Relaxed structures: In0.875Ga0.125As0.8125P0.1875/In0.75Ga0.25As0.3125P0.6875 on InP(001)

Each layer is strained to the substrate's lattice, and an alloy is one quasirandom cell.

Bulk In0.875Ga0.125As0.8125P0.1875, strained in its (001) plane (13 As, 2 Ga, 14 In and 3 P atoms), relaxed in r2SCAN+rVV10:
32
Lattice="8.3226 0 0 0 8.3226 0 0 0 12.2172" pbc="T T T"
Ga 4.194 4.182 0.789
In 8.294 4.182 0.79
In 4.218 8.304 0.829
In 8.249 8.293 0.844
As 2.182 4.176 2.211
As 6.143 4.264 2.309
As 2.078 8.316 2.299
P 6.225 8.211 2.396
In 2.098 2.101 3.799
In 6.223 2.054 3.753
In 2.139 6.231 3.838
Ga 6.178 6.269 3.793
As 8.21 6.248 5.223
P 4.277 6.262 5.248
As 4.176 2.068 5.347
As 8.308 2.073 5.318
In 4.192 4.229 6.788
In 8.3 4.186 6.827
In 4.221 8.261 6.843
In 8.266 8.297 6.881
As 2.096 4.177 8.357
As 6.233 4.165 8.391
As 2.104 8.308 8.384
P 6.221 8.315 8.41
In 6.215 2.052 9.913
In 6.218 6.267 9.916
In 2.112 2.091 9.959
In 2.105 6.232 9.959
As 8.298 2.058 11.483
As 4.179 6.159 11.546
As 8.307 6.258 11.452
As 4.193 2.165 11.577

A superlattice of the two layers (28 As, 10 Ga, 38 In and 20 P atoms), relaxed in r2SCAN:
96
Lattice="8.3226 0 0 0 8.3226 0 0 0 35.6683" pbc="T T T"
Ga 4.173 4.212 0.756
In 8.303 4.192 0.808
In 4.199 8.268 0.758
In 8.263 8.273 0.814
As 2.191 4.2 2.212
As 6.124 4.284 2.279
P 6.212 8.201 2.336
As 2.088 8.3 2.271
In 6.21 2.052 3.699
In 2.108 2.097 3.76
In 2.14 6.241 3.839
Ga 6.171 6.281 3.764
P 4.282 6.267 5.236
As 8.202 6.253 5.201
As 4.18 2.068 5.319
As 8.302 2.073 5.269
In 4.196 4.228 6.768
In 8.298 4.182 6.796
In 4.224 8.268 6.825
In 8.266 8.305 6.851
As 2.094 4.179 8.335
As 6.237 4.166 8.373
As 2.102 8.309 8.36
P 6.226 8.316 8.387
In 6.218 2.048 9.89
In 2.112 2.09 9.937
In 2.107 6.236 9.943
In 6.22 6.273 9.898
As 8.307 6.266 11.44
As 8.298 2.05 11.46
As 4.183 6.167 11.538
As 4.197 2.156 11.551
Ga 4.202 4.171 12.977
In 8.29 4.175 12.975
In 4.222 8.314 13.05
In 8.248 8.298 13.059
As 2.184 4.16 14.38
As 2.076 0.013 14.519
As 6.146 4.25 14.502
P 6.231 8.227 14.633
In 2.089 2.126 16.021
In 6.235 2.076 16.007
In 2.142 6.209 15.999
Ga 6.179 6.249 15.987
P 4.263 6.23 17.417
As 8.228 6.193 17.391
As 0.001 2.129 17.588
As 4.162 2.102 17.582
In 4.154 4.261 19.045
In 4.18 8.234 18.984
In 8.317 8.254 19.002
In 0.021 4.24 19.143
P 2.129 4.279 20.613
As 2.098 8.22 20.556
As 6.238 8.225 20.577
As 6.205 4.263 20.653
In 2.119 2.103 22.026
Ga 2.151 6.229 21.989
Ga 6.178 6.273 22.04
In 6.216 2.053 22.064
As 0.012 6.24 23.283
P 4.156 6.335 23.368
P 0.004 2.088 23.461
P 4.17 1.979 23.565
In 4.18 4.215 24.846
Ga 4.17 8.264 24.838
In 8.3 4.18 24.889
In 8.312 8.308 24.877
P 2.196 8.302 26.185
P 2.092 4.168 26.284
P 6.128 8.21 26.27
P 6.226 4.269 26.369
In 2.145 2.047 27.678
In 6.179 2.06 27.692
In 2.096 6.265 27.7
Ga 6.211 6.257 27.698
P 8.22 6.272 29.041
P 4.253 6.241 29.078
As 0.008 2.057 29.194
P 4.153 2.083 29.217
In 4.135 4.208 30.619
In 0.026 4.263 30.624
In 4.176 8.278 30.602
In 8.298 8.224 30.679
P 2.088 4.264 32.15
As 6.235 4.247 32.158
As 2.113 8.22 32.202
As 6.2 8.228 32.237
In 2.093 2.139 33.627
Ga 2.155 6.175 33.569
Ga 6.16 6.202 33.61
In 6.228 2.109 33.657
As 8.322 6.228 34.849
P 4.155 6.131 34.955
P 8.316 2.075 35.085
P 4.167 2.191 35.143
